Relaxed surfaces of MgCd2Te3 (I-4m2)

Miller indices refer to the conventional cell with roughly a = 4.6 Å, c = 19.5 Å. A slab's termination, or an adsorbate's site, needn't be the most stable one. Unless it was free, the lattice is the bulk crystal's, which may come from another functional.

A (116) slab (10 Cd, 5 Mg and 15 Te atoms), relaxed in r2SCAN+rVV10:
30
Lattice="6.5094 0 0 0 13.7517 0 0 0 23.6101" pbc="T T F"
Te 4.861 2.251 6.989
Te 4.835 6.858 6.983
Te 4.811 11.466 7.065
Cd 6.146 4.564 7.784
Cd 6.131 9.156 7.799
Mg 6.156 13.73 7.766
Cd 3.43 2.253 9.399
Cd 3.44 6.862 9.416
Mg 3.388 11.43 9.436
Te 1.781 4.56 9.539
Te 1.765 13.703 9.497
Te 1.764 9.157 9.563
Te 4.971 2.254 11.805
Cd 0.118 4.558 11.815
Te 4.97 6.87 11.833
Mg 0.122 9.13 11.805
Te 4.97 11.389 11.777
Cd 0.118 13.702 11.795
Te 1.764 9.103 14.047
Te 1.765 4.557 14.113
Te 1.781 13.7 14.071
Cd 3.43 2.255 14.211
Mg 3.388 6.83 14.174
Cd 3.44 11.398 14.194
Mg 6.156 4.53 15.844
Cd 6.131 9.103 15.811
Cd 6.146 13.696 15.826
Te 4.811 6.794 16.545
Te 4.861 2.257 16.621
Te 4.835 11.402 16.627

A (100) slab (10 Cd, 5 Mg and 15 Te atoms), relaxed in r2SCAN+rVV10:
30
Lattice="4.6028 0 0 0 19.3673 0 0 0 23.5857" pbc="T T F"
Te 2.301 1.613 6.963
Te 2.301 8.155 7.015
Te 2.301 14.583 6.967
Mg 0 0.357 7.703
Cd 0 6.833 7.779
Cd 0 13.279 7.773
Cd 2.301 3.021 9.388
Mg 2.301 9.538 9.411
Cd 2.301 15.994 9.392
Te 0 4.678 9.517
Te 0 11.126 9.514
Te 0 17.659 9.508
Te 2.301 1.468 11.793
Cd 0 6.343 11.793
Te 2.301 8.022 11.793
Cd 0 12.793 11.793
Te 2.301 14.45 11.793
Mg 0 19.238 11.793
Te 0 4.678 14.069
Te 0 11.126 14.072
Te 0 17.659 14.078
Cd 2.301 3.021 14.198
Mg 2.301 9.538 14.174
Cd 2.301 15.994 14.194
Cd 0 6.833 15.807
Cd 0 13.279 15.813
Mg 0 0.357 15.882
Te 2.301 1.613 16.623
Te 2.301 8.155 16.57
Te 2.301 14.583 16.619

A (001) slab (8 Cd, 4 Mg and 12 Te atoms), relaxed in r2SCAN+rVV10 with the first 14 atoms held:
24
Lattice="6.5094 0 0 0 6.5094 0 0 0 33.7473" pbc="T T F"
Te 4.882 1.627 12.094
Te 1.627 4.882 12.094
Mg 0 0 13.664
Mg 3.255 3.255 13.664
Te 1.627 1.627 15.234
Te 4.882 4.882 15.234
Cd 3.255 0 16.874
Cd 0 3.255 16.874
Te 4.882 1.627 18.506
Te 1.627 4.882 18.506
Cd 0 0 20.138
Cd 3.255 3.255 20.138
Te 1.627 1.627 21.778
Te 4.882 4.882 21.778
Cd 0 0 8.673
Te 1.861 1.861 8.742
Te 4.649 4.649 8.742
Cd 3.255 0 10.425
Cd 0 3.255 10.425
Mg 3.255 0 23.369
Mg 0 3.255 23.369
Te 5.114 1.396 24.98
Cd 3.255 3.255 25.037
Te 1.396 5.114 24.98

A (110) slab (20 Cd, 10 Mg and 30 Te atoms), relaxed in r2SCAN+rVV10:
60
Lattice="6.5094 0 0 0 19.3673 0 0 0 30.6535" pbc="T T F"
Cd 6.477 6.473 8.623
Cd 0.032 12.894 8.623
Te 4.62 4.604 8.724
Te 1.889 14.763 8.724
Te 1.768 1.685 8.795
Te 1.835 8.332 8.75
Te 4.675 11.036 8.75
Te 4.741 17.682 8.795
Mg 0 0 9.89
Cd 0.065 3.297 10.339
Cd 6.445 16.07 10.339
Mg 3.255 0 10.413
Cd 3.272 6.477 10.397
Mg 0 9.684 10.415
Cd 3.238 12.891 10.397
Te 4.963 1.561 12.055
Te 1.612 4.9 12.081
Te 4.917 8.091 12.07
Te 1.593 11.276 12.07
Te 4.897 14.467 12.081
Te 1.546 17.806 12.055
Mg 3.255 9.684 13.637
Cd 3.241 3.248 13.654
Cd 0.012 6.499 13.749
Cd 6.497 12.868 13.749
Cd 3.268 16.12 13.654
Mg 0 0 13.765
Te 1.686 1.562 15.313
Te 4.877 4.842 15.327
Te 1.686 8.122 15.341
Te 4.823 11.246 15.341
Te 1.632 14.525 15.327
Te 4.823 17.805 15.313
Cd 0.012 3.185 16.905
Mg 0 9.684 16.889
Cd 6.497 16.182 16.905
Mg 3.255 0 17.017
Cd 3.241 6.436 17
Cd 3.268 12.931 17
Te 4.917 1.592 18.583
Te 1.612 4.783 18.573
Te 4.963 8.123 18.599
Te 1.546 11.245 18.599
Te 4.897 14.584 18.573
Te 1.593 17.775 18.583
Mg 0 0 20.238
Mg 3.255 9.684 20.241
Cd 3.272 3.207 20.256
Cd 0.065 6.386 20.314
Cd 6.445 12.981 20.314
Cd 3.238 16.16 20.256
Mg 0 9.684 20.764
Te 1.835 1.352 21.903
Te 4.62 5.08 21.93
Te 1.768 7.999 21.858
Te 4.741 11.369 21.858
Te 1.889 14.288 21.93
Te 4.675 18.015 21.903
Cd 6.477 3.211 22.03
Cd 0.032 16.157 22.03
